Relaxed point defects in HgSe (P3221)

Each is one defect in a periodic cell, named by the atoms that it adds and removes. Nearby atoms may have rearranged, and its site needn't be the most stable one. Unless it was free, the lattice is the bulk crystal's, which may come from another functional.

P in place of one Se atom (Hg27PSe26, charge +1), relaxed in r2SCAN+rVV10:
54
Lattice="6.4478 -3.7226 -9.7935 0 7.4453 -9.7935 6.4478 3.7226 9.7935" pbc="T T T"
Hg 5.75 4.898 -16.334
Se 5.399 1.998 -14.684
Hg 7.927 3.796 -13.097
Hg 3.593 3.743 -12.999
Se 7.587 1.783 -11.478
Se 9.733 5.469 -11.476
Se 5.437 5.324 -11.329
Hg 7.524 -0.792 -9.98
Hg 9.93 2.448 -9.881
Hg 5.808 2.512 -9.803
Hg 7.944 6.196 -9.831
Hg 3.678 5.835 -9.443
P 2.306 7.702 -8.761
Se 8.526 3.761 -8.185
Se 6.416 7.411 -8.196
Se 10.679 7.469 -8.222
Se 6.202 0.142 -8.029
Se 4.296 3.583 -8.038
Hg 5.933 4.953 -6.61
Hg 7.977 1.158 -6.549
Hg 1.457 4.764 -6.512
Hg 10.099 4.903 -6.547
Hg 7.908 8.578 -6.481
Hg 3.489 1.034 -6.344
Se 3.148 5.962 -5.11
Se 3.245 -1.781 -4.857
Se 7.463 -1.684 -4.89
Se 9.676 1.957 -4.853
Se 1.109 1.973 -4.786
Se 7.604 5.688 -4.828
Se 5.26 1.859 -4.677
Hg 4.296 4.071 -3.702
Hg 9.913 -0.1 -3.378
Hg 11.979 3.747 -3.323
Hg 5.761 7.543 -3.295
Hg 7.878 3.72 -3.22
Hg 5.676 -0.115 -3.067
Se 11.775 1.838 -1.657
Se 5.366 5.512 -1.706
Se 7.502 9.147 -1.671
Se 7.494 1.777 -1.594
Se 9.721 5.487 -1.594
Se 2.999 1.431 -0.863
Hg 9.962 2.49 0.013
Hg 5.721 2.598 0.021
Hg 5.888 10.066 0.043
Hg 8.011 6.241 0.104
Se 4.218 3.896 1.607
Se 6.359 7.434 1.594
Se 8.449 3.706 1.655
Hg 3.664 1.136 2.914
Hg 5.79 4.891 3.341
Se 5.321 1.942 4.771
Hg 7.688 3.657 6.522

P in place of one Se atom (Hg27PSe26, charge +3), loosely relaxed in r2SCAN+rVV10:
54
Lattice="6.4478 -3.7226 -9.7935 0 7.4453 -9.7935 6.4478 3.7226 9.7935" pbc="T T T"
Hg 5.795 4.808 -16.394
Se 5.384 1.97 -14.712
Hg 7.959 3.78 -13.092
Se 5.55 5.316 -11.483
Se 9.707 5.491 -11.459
Se 7.568 1.779 -11.445
Hg 7.437 -0.756 -9.884
Hg 9.901 2.446 -9.857
Hg 5.791 2.518 -9.772
Hg 7.887 6.198 -9.809
Hg 3.793 5.829 -9.661
P 2.504 7.692 -8.784
Se 10.664 7.454 -8.26
Se 8.485 3.775 -8.198
Se 6.338 7.417 -8.162
Se 4.243 3.632 -8.073
Se 6.124 0.195 -7.959
Hg 10.088 4.875 -6.569
Hg 5.883 4.95 -6.606
Hg 7.916 1.184 -6.481
Hg 1.438 4.749 -6.507
Hg 7.892 8.554 -6.473
Hg 3.456 1.079 -6.346
Se 7.597 -1.802 -5.06
Se 3.137 5.981 -5.138
Se 3.268 -1.815 -4.877
Se 9.684 1.955 -4.85
Se 1.105 1.958 -4.819
Se 7.55 5.668 -4.809
Se 5.246 1.901 -4.684
Hg 4.311 4.136 -3.688
Hg 9.907 -0.078 -3.349
Hg 11.991 3.749 -3.312
Hg 9.994 7.379 -3.292
Hg 7.916 3.711 -3.198
Hg 5.821 7.491 -3.219
Hg 5.559 -0.018 -3.047
Se 11.808 1.829 -1.652
Se 7.498 1.766 -1.574
Se 5.361 5.473 -1.627
Se 9.734 5.48 -1.605
Se 7.582 9.177 -1.64
Se 2.878 1.453 -0.826
Hg 9.99 2.498 0
Hg 5.869 10.034 0.011
Hg 5.875 2.707 0.095
Hg 8.03 6.232 0.105
Se 8.459 3.697 1.634
Se 4.201 3.811 1.637
Se 6.354 7.433 1.568
Hg 3.629 1.268 3.09
Hg 5.764 4.936 3.306
Se 5.418 1.946 4.892
Hg 7.645 3.588 6.419

P in place of one Se atom (Hg27PSe26, charge +2, atomic moments summing to 0.6 μB), loosely relaxed in r2SCAN+rVV10:
54
Lattice="6.4478 -3.7226 -9.7935 0 7.4453 -9.7935 6.4478 3.7226 9.7935" pbc="T T T"
Hg 5.791 4.86 -16.362
Se 5.402 1.98 -14.699
Hg 7.961 3.786 -13.121
Se 7.597 1.782 -11.464
Se 9.725 5.479 -11.463
Se 5.513 5.295 -11.423
Hg 7.493 -0.77 -9.938
Hg 9.911 2.464 -9.87
Hg 5.788 2.487 -9.798
Hg 7.921 6.197 -9.816
Hg 3.728 5.77 -9.601
P 2.469 7.707 -8.793
Se 8.508 3.765 -8.18
Se 6.376 7.408 -8.183
Se 10.703 7.459 -8.245
Se 4.267 3.602 -8.056
Se 6.161 0.167 -7.999
Hg 5.906 4.922 -6.589
Hg 10.095 4.894 -6.554
Hg 7.932 1.191 -6.514
Hg 1.426 4.812 -6.542
Hg 7.916 8.556 -6.494
Hg 3.457 1.076 -6.361
Se 3.142 5.978 -5.137
Se 7.514 -1.707 -4.954
Se 3.267 -1.804 -4.879
Se 9.681 1.958 -4.852
Se 1.128 1.987 -4.792
Se 7.575 5.671 -4.819
Se 5.222 1.889 -4.672
Hg 4.229 4.062 -3.664
Hg 9.933 -0.077 -3.35
Hg 11.992 3.745 -3.325
Hg 10.019 7.417 -3.261
Hg 5.76 7.511 -3.283
Hg 7.887 3.703 -3.221
Hg 5.628 -0.086 -3.082
Se 11.8 1.838 -1.656
Se 5.337 5.49 -1.692
Se 7.547 9.154 -1.681
Se 7.496 1.759 -1.592
Se 9.728 5.486 -1.598
Se 2.956 1.441 -0.852
Hg 9.988 2.498 0.014
Hg 5.876 10.037 -0.003
Hg 5.821 2.668 0.057
Hg 7.994 6.235 0.082
Se 8.451 3.702 1.64
Se 4.229 3.874 1.612
Se 6.342 7.444 1.564
Hg 3.65 1.259 2.996
Hg 5.791 4.936 3.332
Se 5.373 1.96 4.825
Hg 7.71 3.639 6.469

Li in place of one Hg atom (Hg26LiSe27, charge +1), relaxed in r2SCAN+rVV10:
54
Lattice="6.4478 -3.7226 -9.7935 0 7.4453 -9.7935 6.4478 3.7226 9.7935" pbc="T T T"
Hg 5.794 4.864 -16.316
Hg 3.679 3.827 -12.98
Li 7.757 4.344 -12.737
Se 7.785 1.867 -12.026
Se 5.441 5.473 -11.381
Se 9.728 5.545 -11.445
Hg 3.575 6.22 -9.762
Hg 7.973 6.244 -9.744
Hg 5.056 2.089 -9.283
Se 6.475 0.098 -8.446
Se 8.439 3.675 -8.323
Se 6.391 7.459 -8.177
Se 10.69 7.503 -8.223
Se 2.086 7.366 -8.007
Se 4.01 4.011 -7.878
Hg 10.039 4.834 -6.691
Hg 8.049 0.966 -6.587
Hg 5.931 4.833 -6.498
Hg 1.326 5.095 -6.47
Hg 7.949 8.583 -6.502
Hg 3.432 1.148 -6.372
Hg 3.658 8.577 -6.435
Se 7.547 -1.606 -5.015
Se 5.469 1.877 -4.981
Se 11.717 5.709 -4.969
Se 3.265 -1.743 -4.884
Se 1.118 1.947 -4.884
Se 9.73 1.947 -4.937
Se 7.67 5.652 -4.881
Se 2.705 5.623 -4.191
Hg 4.092 3.531 -3.378
Hg 11.95 3.739 -3.389
Hg 5.857 -0.074 -3.293
Hg 10.021 0.038 -3.274
Hg 7.846 3.641 -3.336
Hg 5.663 7.433 -3.256
Se 7.576 1.761 -1.65
Se 11.87 1.849 -1.699
Se 5.497 5.461 -1.661
Se 3.346 1.688 -1.64
Se 9.777 5.563 -1.571
Se 7.619 9.237 -1.591
Hg 1.512 2.997 -0.552
Hg 3.554 6.201 -0.156
Hg 5.745 2.411 0.029
Hg 10.049 2.459 -0.01
Hg 7.852 6.2 0.037
Hg 5.812 9.976 0.02
Se 4.219 3.699 1.614
Se 8.498 3.728 1.573
Se 6.31 7.435 1.635
Hg 5.807 4.888 3.218
Se 5.457 1.938 4.95
Hg 7.851 3.719 6.537

Cu in place of one Hg atom (CuHg26Se27, charge +1), loosely relaxed in r2SCAN+rVV10:
54
Lattice="6.4478 -3.7226 -9.7935 0 7.4453 -9.7935 6.4478 3.7226 9.7935" pbc="T T T"
Hg 5.765 4.782 -16.262
Hg 3.694 3.803 -12.967
Cu 8.067 4.311 -12.932
Se 7.807 2.111 -12.163
Se 9.654 5.524 -11.532
Se 5.438 5.444 -11.34
Hg 7.91 6.23 -9.811
Hg 3.619 6.283 -9.763
Hg 5.032 2.06 -9.243
Se 6.441 0.067 -8.332
Se 8.439 3.68 -8.344
Se 10.665 7.481 -8.255
Se 6.393 7.452 -8.172
Se 2.07 7.4 -8.057
Se 4.003 4.001 -7.846
Hg 10.041 4.841 -6.702
Hg 8.057 1.124 -6.632
Hg 5.912 4.838 -6.462
Hg 1.321 5.089 -6.499
Hg 3.634 8.615 -6.466
Hg 7.944 8.58 -6.495
Hg 3.446 1.143 -6.356
Se 11.717 5.723 -4.986
Se 3.262 -1.762 -4.865
Se 7.537 -1.733 -4.914
Se 5.464 1.854 -4.925
Se 1.123 1.962 -4.871
Se 9.74 1.992 -4.935
Se 7.668 5.654 -4.865
Se 2.776 5.643 -4.296
Hg 3.998 3.524 -3.365
Hg 5.826 -0.129 -3.286
Hg 10.018 0.05 -3.311
Hg 7.835 3.638 -3.324
Hg 12.067 3.808 -3.341
Hg 5.672 7.456 -3.253
Se 11.865 1.872 -1.699
Se 5.492 5.467 -1.669
Se 3.317 1.694 -1.613
Se 7.576 1.758 -1.633
Se 9.796 5.536 -1.556
Se 7.591 9.227 -1.613
Hg 1.457 2.771 -0.345
Hg 3.588 6.218 -0.144
Hg 5.743 2.416 0.04
Hg 10.004 2.433 -0.019
Hg 7.849 6.174 0.029
Hg 5.82 10.006 -0.002
Se 4.222 3.715 1.621
Se 8.494 3.725 1.601
Se 6.309 7.432 1.619
Hg 5.809 4.906 3.231
Se 5.449 1.945 4.924
Hg 7.831 3.714 6.528

Cu in place of one Hg atom (CuHg26Se27, charge +3, atomic moments summing to 1.5 μB), relaxed in r2SCAN+rVV10:
54
Lattice="6.4478 -3.7226 -9.7935 0 7.4453 -9.7935 6.4478 3.7226 9.7935" pbc="T T T"
Hg 5.736 4.767 -16.228
Hg 3.661 3.777 -12.963
Cu 7.877 4.426 -12.968
Se 7.855 2.233 -12.33
Se 9.571 5.487 -11.606
Se 5.458 5.463 -11.399
Hg 3.652 6.252 -9.755
Hg 7.899 6.258 -9.839
Hg 5.079 2.077 -9.236
Se 8.442 3.691 -8.351
Se 6.431 0.058 -8.309
Se 6.398 7.445 -8.181
Se 10.668 7.445 -8.222
Se 2.079 7.395 -8.065
Se 4.023 4.018 -7.872
Hg 8.045 1.207 -6.67
Hg 10.005 4.893 -6.691
Hg 1.329 5.071 -6.551
Hg 5.903 4.884 -6.466
Hg 7.945 8.567 -6.501
Hg 3.477 1.097 -6.376
Hg 3.619 8.608 -6.444
Se 7.523 -1.619 -4.977
Se 11.761 5.645 -4.978
Se 3.256 -1.796 -4.853
Se 1.138 1.928 -4.871
Se 5.425 1.903 -4.92
Se 9.743 1.992 -4.945
Se 7.66 5.669 -4.853
Se 2.845 5.599 -4.388
Hg 11.966 3.649 -3.427
Hg 5.742 -0.041 -3.264
Hg 10.039 0.059 -3.317
Hg 7.81 3.646 -3.331
Hg 3.945 3.509 -3.243
Hg 5.663 7.456 -3.226
Se 11.865 1.815 -1.683
Se 3.295 1.642 -1.57
Se 7.571 1.769 -1.644
Se 5.466 5.462 -1.65
Se 9.838 5.525 -1.557
Se 7.583 9.214 -1.591
Hg 1.491 2.718 -0.234
Hg 10.018 2.481 -0.056
Hg 7.916 6.187 0.024
Hg 3.722 6.266 -0.002
Hg 5.798 2.449 0.06
Hg 5.893 10.026 0.079
Se 4.233 3.69 1.628
Se 8.513 3.696 1.599
Se 6.319 7.374 1.599
Hg 5.821 4.868 3.243
Se 5.443 1.931 4.932
Hg 7.815 3.718 6.568

Cu in place of one Hg atom (CuHg26Se27, charge +2, atomic moments summing to 0.7 μB), relaxed in r2SCAN+rVV10:
54
Lattice="6.4478 -3.7226 -9.7935 0 7.4453 -9.7935 6.4478 3.7226 9.7935" pbc="T T T"
Hg 5.742 4.8 -16.216
Hg 3.693 3.791 -12.98
Cu 7.877 4.421 -12.969
Se 7.849 2.239 -12.289
Se 9.562 5.501 -11.602
Se 5.454 5.462 -11.379
Hg 3.625 6.252 -9.762
Hg 7.884 6.258 -9.829
Hg 5.046 2.053 -9.269
Se 6.431 0.06 -8.304
Se 8.458 3.707 -8.348
Se 6.4 7.465 -8.167
Se 10.68 7.466 -8.226
Se 2.082 7.418 -8.063
Se 4.019 4.008 -7.881
Hg 8.057 1.203 -6.671
Hg 10.041 4.876 -6.684
Hg 5.903 4.868 -6.478
Hg 1.359 5.069 -6.523
Hg 3.662 8.626 -6.478
Hg 7.97 8.566 -6.493
Hg 3.467 1.119 -6.362
Se 7.55 -1.609 -4.964
Se 11.746 5.683 -4.952
Se 3.283 -1.768 -4.869
Se 1.135 1.946 -4.855
Se 5.442 1.905 -4.922
Se 9.739 2.013 -4.941
Se 7.653 5.664 -4.866
Se 2.847 5.608 -4.354
Hg 11.948 3.694 -3.394
Hg 5.797 -0.053 -3.266
Hg 10.054 0.071 -3.318
Hg 3.937 3.482 -3.293
Hg 7.818 3.636 -3.345
Hg 5.664 7.436 -3.258
Se 11.862 1.831 -1.678
Se 5.48 5.467 -1.651
Se 3.322 1.652 -1.563
Se 7.573 1.77 -1.638
Se 9.803 5.535 -1.566
Se 7.588 9.221 -1.599
Hg 1.503 2.676 -0.202
Hg 3.701 6.298 -0.058
Hg 5.771 2.45 0.048
Hg 10.013 2.462 -0.025
Hg 7.87 6.184 0.023
Hg 5.892 10.023 0.073
Se 4.239 3.717 1.64
Se 8.505 3.723 1.6
Se 6.327 7.417 1.624
Hg 5.838 4.872 3.252
Se 5.454 1.941 4.943
Hg 7.794 3.715 6.555

Bi in place of one Se atom (BiHg27Se26, charge -1), relaxed in r2SCAN+rVV10:
54
Lattice="6.4478 -3.7226 -9.7935 0 7.4453 -9.7935 6.4478 3.7226 9.7935" pbc="T T T"
Se 5.42 1.964 -14.692
Hg 5.734 0.027 -13.055
Hg 7.856 3.727 -13.111
Se 5.54 5.425 -11.486
Se 7.591 1.787 -11.448
Se 9.731 5.52 -11.44
Hg 3.733 6.26 -9.867
Hg 5.796 2.478 -9.772
Hg 7.914 6.238 -9.797
Hg 12.108 6.164 -9.812
Hg 7.787 -1.435 -9.716
Se 6.31 0.088 -8.172
Se 4.22 3.698 -8.18
Se 8.521 3.748 -8.208
Bi 1.885 7.361 -8.187
Se 6.384 7.469 -8.176
Se 10.623 7.48 -8.174
Hg 3.689 1.201 -6.6
Hg 5.705 -2.464 -6.486
Hg 7.881 1.206 -6.503
Hg 1.432 4.888 -6.499
Hg 5.762 4.875 -6.524
Hg 10.064 4.892 -6.522
Hg 3.699 8.627 -6.533
Hg 7.946 8.615 -6.51
Se 3.278 -1.747 -4.863
Se 7.568 -1.711 -4.883
Se 5.427 1.949 -4.872
Se 1.112 1.974 -4.881
Se 9.715 1.975 -4.898
Se 3.289 5.677 -4.874
Se 7.567 5.676 -4.902
Hg 5.73 -0.016 -3.268
Hg 10.033 -0.006 -3.316
Hg 3.568 3.724 -3.284
Hg 7.842 3.727 -3.276
Hg 5.726 7.484 -3.267
Hg 9.999 7.473 -3.242
Se 3.259 1.813 -1.659
Se 5.442 5.511 -1.655
Se 7.512 9.202 -1.662
Se 7.56 1.792 -1.631
Se 11.843 1.803 -1.638
Se 9.721 5.513 -1.637
Hg 5.684 2.495 -0.041
Hg 10.019 2.497 0.003
Hg 3.641 6.18 0.032
Hg 7.863 6.203 -0.029
Se 8.496 3.735 1.622
Se 4.194 3.759 1.596
Se 6.314 7.393 1.608
Hg 5.788 4.914 3.238
Se 5.486 2.025 4.946
Hg 7.81 3.754 6.562

Bi in place of one Se atom (BiHg27Se26, charge +1), loosely relaxed in r2SCAN+rVV10:
54
Lattice="6.4478 -3.7226 -9.7935 0 7.4453 -9.7935 6.4478 3.7226 9.7935" pbc="T T T"
Hg 5.688 4.929 -16.334
Se 5.417 1.989 -14.685
Hg 7.964 3.795 -13.183
Hg 3.587 3.72 -13.015
Se 7.588 1.85 -11.467
Se 9.693 5.465 -11.462
Se 5.531 5.269 -11.375
Hg 7.624 -0.677 -10.178
Hg 9.918 2.453 -9.862
Hg 12.107 6.226 -9.85
Hg 5.776 2.477 -9.782
Hg 7.908 6.193 -9.786
Hg 3.761 5.746 -9.517
Bi 2.035 7.699 -8.674
Se 8.516 3.767 -8.159
Se 6.379 7.423 -8.151
Se 10.603 7.467 -8.216
Se 6.267 0.071 -8.12
Se 4.31 3.524 -7.969
Hg 7.97 1.125 -6.572
Hg 5.938 4.948 -6.588
Hg 1.495 4.743 -6.491
Hg 10.092 4.915 -6.533
Hg 7.915 8.591 -6.475
Hg 3.515 1.048 -6.359
Se 3.196 5.919 -5.069
Se 7.457 -1.655 -4.922
Se 9.662 1.942 -4.866
Se 3.258 -1.781 -4.843
Se 1.119 1.991 -4.81
Se 7.615 5.678 -4.803
Se 5.288 1.835 -4.67
Hg 4.293 4.005 -3.616
Hg 11.931 3.705 -3.367
Hg 9.965 -0.08 -3.344
Hg 5.789 7.52 -3.275
Hg 7.871 3.687 -3.224
Hg 5.678 -0.119 -3.047
Se 11.773 1.832 -1.661
Se 5.37 5.515 -1.679
Se 7.482 9.162 -1.658
Se 7.511 1.76 -1.576
Se 9.739 5.492 -1.579
Se 3.063 1.517 -1.148
Hg 9.959 2.484 0.017
Hg 5.698 2.566 0.006
Hg 8.005 6.253 0.092
Se 4.226 3.903 1.586
Se 6.368 7.454 1.6
Se 8.455 3.708 1.664
Hg 3.689 1.287 3.11
Hg 5.814 4.925 3.296
Se 5.429 2.025 4.904
Hg 7.748 3.706 6.558

Bi in place of one Se atom (BiHg27Se26, charge +3), relaxed in r2SCAN+rVV10:
54
Lattice="6.4478 -3.7226 -9.7935 0 7.4453 -9.7935 6.4478 3.7226 9.7935" pbc="T T T"
Hg 5.689 4.847 -16.352
Se 5.384 1.936 -14.7
Hg 7.92 3.718 -13.112
Se 5.529 5.269 -11.591
Se 7.612 1.676 -11.527
Se 9.717 5.491 -11.458
Hg 3.328 5.216 -10.096
Hg 5.81 2.352 -9.858
Hg 9.851 2.46 -9.925
Hg 7.637 5.833 -9.922
Hg 12.093 6.221 -9.765
Hg 7.794 -1.042 -9.737
Bi 3.577 7.522 -8.365
Se 4.26 3.493 -8.163
Se 8.455 3.749 -8.193
Se 6.318 7.427 -8.216
Se 10.543 7.45 -8.186
Se 6.271 0.076 -8.077
Hg 5.882 4.848 -6.701
Hg 1.371 4.759 -6.562
Hg 10.022 4.948 -6.561
Hg 7.911 1.175 -6.465
Hg 3.449 1.054 -6.365
Se 3.129 5.993 -5.258
Se 3.248 -1.797 -4.874
Se 7.464 -1.732 -4.937
Se 7.508 5.671 -4.912
Se 9.658 1.99 -4.808
Se 5.258 1.883 -4.747
Se 1.181 2.052 -4.737
Hg 4.234 4.083 -3.821
Hg 9.873 7.302 -3.415
Hg 5.629 7.495 -3.355
Hg 7.83 3.732 -3.268
Hg 11.997 3.727 -3.273
Hg 1.431 -0.013 -3.235
Hg 9.905 0.113 -3.108
Hg 5.606 0.084 -2.936
Se 5.27 5.5 -1.776
Se 9.646 5.454 -1.656
Se 7.445 1.835 -1.577
Se 11.841 1.839 -1.578
Se 7.489 9.199 -1.592
Se 3.25 1.441 -0.988
Hg 5.751 2.828 0.009
Hg 7.896 6.171 0.035
Hg 10.036 2.519 0.07
Se 6.276 7.407 1.545
Se 8.424 3.689 1.644
Se 4.243 4.021 1.666
Hg 7.651 1.396 3.397
Hg 5.807 5.056 3.412
Hg 3.348 1.949 3.551
Se 5.538 2.166 5.049

Bi in place of one Se atom (BiHg27Se26, charge +2, atomic moments summing to 0.7 μB), relaxed in r2SCAN+rVV10:
54
Lattice="6.4478 -3.7226 -9.7935 0 7.4453 -9.7935 6.4478 3.7226 9.7935" pbc="T T T"
Hg 5.781 4.883 -16.301
Se 5.413 1.961 -14.689
Hg 7.897 3.78 -13.088
Se 5.597 5.318 -11.466
Se 7.562 1.788 -11.434
Se 9.719 5.492 -11.402
Hg 7.646 -0.766 -9.99
Hg 3.494 5.491 -9.979
Hg 9.904 2.475 -9.855
Hg 5.763 2.477 -9.75
Hg 7.892 6.243 -9.781
Hg 12.139 6.218 -9.784
Bi 2.193 7.601 -8.543
Se 8.489 3.761 -8.152
Se 6.349 7.467 -8.159
Se 10.652 7.492 -8.167
Se 6.254 0.131 -8.057
Se 4.218 3.637 -8.059
Hg 5.857 5.064 -6.671
Hg 7.998 1.189 -6.544
Hg 1.441 4.729 -6.491
Hg 10.077 4.896 -6.531
Hg 7.924 8.598 -6.48
Hg 3.484 1.111 -6.412
Se 3.142 5.945 -5.089
Se 7.555 -1.692 -4.918
Se 3.273 -1.772 -4.846
Se 5.291 1.884 -4.759
Se 9.707 1.949 -4.832
Se 1.144 1.982 -4.787
Se 7.563 5.672 -4.844
Hg 4.281 4.027 -3.704
Hg 9.987 -0.034 -3.26
Hg 7.859 3.693 -3.254
Hg 11.992 3.717 -3.313
Hg 5.713 7.446 -3.322
Hg 9.993 7.376 -3.317
Hg 5.731 -0.066 -3.144
Se 5.323 5.49 -1.692
Se 7.489 1.769 -1.602
Se 11.817 1.827 -1.623
Se 9.705 5.483 -1.618
Se 7.502 9.14 -1.621
Se 3.062 1.44 -1.031
Hg 10.012 2.533 0.02
Hg 5.728 2.612 0.01
Hg 7.94 6.187 0.061
Se 8.448 3.708 1.632
Se 4.234 3.902 1.607
Se 6.328 7.414 1.592
Hg 3.753 1.375 3.216
Hg 5.808 4.936 3.333
Se 5.519 2.054 4.996
Hg 7.857 3.682 6.56

C in place of one Se atom (CHg27Se26, charge -2), loosely relaxed in r2SCAN+rVV10:
54
Lattice="6.4478 -3.7226 -9.7935 0 7.4453 -9.7935 6.4478 3.7226 9.7935" pbc="T T T"
Hg 5.649 4.829 -16.24
Se 5.361 1.952 -14.655
Hg 7.942 3.571 -13.275
Hg 5.754 0.008 -13.034
Se 7.567 1.783 -11.452
Se 9.705 5.468 -11.5
Se 5.38 5.541 -11.396
Hg 5.784 2.606 -9.858
Hg 12.073 6.216 -9.86
Hg 7.917 6.164 -9.83
Hg 3.781 6.656 -9.758
Hg 7.878 -1.978 -8.773
Se 6.363 0.026 -8.29
Se 4.221 3.673 -8.18
Se 8.506 3.72 -8.212
Se 10.587 7.432 -8.183
C 2.602 7.477 -8.191
Se 6.472 7.465 -8.197
Hg 1.482 5.741 -7.578
Hg 3.694 1.169 -6.603
Hg 3.802 8.302 -6.623
Hg 7.865 1.068 -6.507
Hg 10.058 4.838 -6.513
Hg 5.72 4.85 -6.48
Hg 7.938 8.656 -6.479
Se 3.205 5.609 -4.991
Se 7.518 -1.798 -4.933
Se 5.422 1.928 -4.889
Se 9.676 1.937 -4.933
Se 7.56 5.665 -4.904
Se 3.265 -1.753 -4.815
Se 1.118 1.967 -4.818
Hg 5.661 -0.026 -3.289
Hg 3.381 3.738 -3.313
Hg 7.808 3.717 -3.285
Hg 5.647 7.438 -3.302
Hg 9.993 7.395 -3.275
Hg 10.03 0.061 -3.23
Hg 1.416 0.142 -3.066
Se 7.559 1.78 -1.651
Se 11.8 1.784 -1.618
Se 5.454 5.52 -1.636
Se 9.649 5.506 -1.586
Se 7.524 9.252 -1.607
Se 3.17 1.955 -1.533
Hg 5.626 2.511 -0.14
Hg 9.991 2.542 -0.007
Hg 3.666 6.204 0.043
Hg 7.814 6.297 0
Se 8.475 3.729 1.646
Se 4.253 3.78 1.608
Se 6.39 7.463 1.755
Hg 5.809 4.824 3.342
Se 5.387 1.929 4.868

C in place of one Se atom (CHg27Se26), relaxed in r2SCAN+rVV10:
54
Lattice="6.4478 -3.7226 -9.7935 0 7.4453 -9.7935 6.4478 3.7226 9.7935" pbc="T T T"
Hg 5.381 4.912 -16.024
Se 5.339 1.983 -14.727
Hg 8.18 3.885 -13.14
Hg 3.19 4.141 -12.511
Se 7.568 1.78 -11.572
Se 9.805 5.485 -11.487
Se 5.37 5.362 -11.266
Hg 7.833 -0.657 -10.136
Hg 5.757 2.481 -9.908
Hg 7.974 6.159 -9.873
Hg 3.561 5.798 -9.132
C 2.615 7.708 -8.929
Hg 0.517 7.403 -8.786
Se 8.517 3.739 -8.256
Se 6.421 7.362 -8.275
Se 10.931 7.362 -8.32
Se 6.277 0.089 -8.194
Se 4.293 3.546 -8.067
Hg 7.94 1.06 -6.566
Hg 5.975 4.804 -6.602
Hg 10.127 4.855 -6.645
Hg 1.261 4.772 -6.45
Hg 7.788 8.555 -6.488
Hg 3.417 0.907 -6.286
Se 3.09 5.954 -5.182
Se 7.411 -1.643 -4.94
Se 9.651 1.94 -4.912
Se 7.608 5.669 -4.877
Se 1.07 1.927 -4.803
Se 5.203 1.833 -4.695
Hg 4.207 4.036 -3.748
Hg 9.951 -0.061 -3.372
Hg 11.908 3.765 -3.333
Hg 5.765 7.581 -3.335
Hg 7.87 3.735 -3.23
Hg 5.831 -0.14 -3.056
Se 5.33 5.473 -1.8
Se 11.816 1.851 -1.681
Se 7.331 9.118 -1.685
Se 7.526 1.766 -1.637
Se 9.682 5.501 -1.606
Se 3.062 1.22 -0.811
Hg 3.484 6.139 -0.142
Hg 5.673 2.476 -0.033
Hg 10.101 2.401 0.125
Hg 7.974 6.119 0.155
Se 4.207 3.873 1.535
Se 6.304 7.394 1.544
Se 8.452 3.611 1.631
Hg 3.552 1.089 2.676
Hg 5.753 4.95 3.261
Se 5.164 1.854 4.61
Se 9.574 1.925 4.922
Hg 7.471 3.648 6.566

C in place of one Se atom (CHg27Se26, charge +2), loosely relaxed in r2SCAN+rVV10:
54
Lattice="6.4478 -3.7226 -9.7935 0 7.4453 -9.7935 6.4478 3.7226 9.7935" pbc="T T T"
Hg 5.726 4.773 -16.442
Se 7.603 5.439 -14.844
Se 5.383 1.916 -14.66
Hg 3.626 3.733 -13.012
Hg 7.866 3.674 -12.959
Se 5.523 5.501 -11.577
Se 9.657 5.473 -11.447
Se 7.495 1.725 -11.337
Hg 5.65 2.737 -9.891
Hg 9.934 2.611 -9.796
Hg 7.801 6.197 -9.836
Hg 3.557 6.374 -9.662
Hg 7.847 -1.508 -9.273
Se 4.117 4.118 -8.339
Se 10.617 7.347 -8.272
Se 6.277 0.054 -8.096
Se 8.425 3.744 -8.128
Se 6.34 7.437 -8.141
Hg 7.853 1.223 -6.467
Hg 10.026 4.839 -6.472
Hg 7.993 8.466 -6.494
Hg 3.591 1.021 -6.403
Hg 1.398 4.661 -6.384
Hg 5.657 4.984 -6.435
Se 3.344 -1.833 -4.926
Se 9.727 1.911 -4.883
Se 5.372 2.011 -4.895
Se 3.18 5.681 -4.913
Se 1.126 1.855 -4.824
Se 7.515 5.673 -4.823
Se 5.586 9.299 -4.75
Hg 5.825 -0.007 -3.371
Hg 10.071 0.041 -3.169
Hg 12.082 3.723 -3.222
Hg 7.773 3.757 -3.198
Hg 5.63 7.334 -3.157
Hg 3.458 3.854 -3.105
Se 3.5 1.456 -1.96
Se 7.59 1.779 -1.63
Se 11.907 1.765 -1.618
Se 9.705 5.502 -1.607
Se 5.279 5.391 -1.528
Se 7.639 9.146 -1.537
C 2.853 0.95 -0.354
Hg 10.107 2.52 0.001
Hg 5.781 9.947 -0.047
Hg 8.002 6.209 0.129
Hg 6.013 2.436 0.245
Se 4.214 3.63 1.612
Se 8.545 3.707 1.611
Se 6.326 7.368 1.642
Hg 5.692 5.004 3.301
Hg 3.429 1.952 3.532
Hg 7.58 3.45 6.378
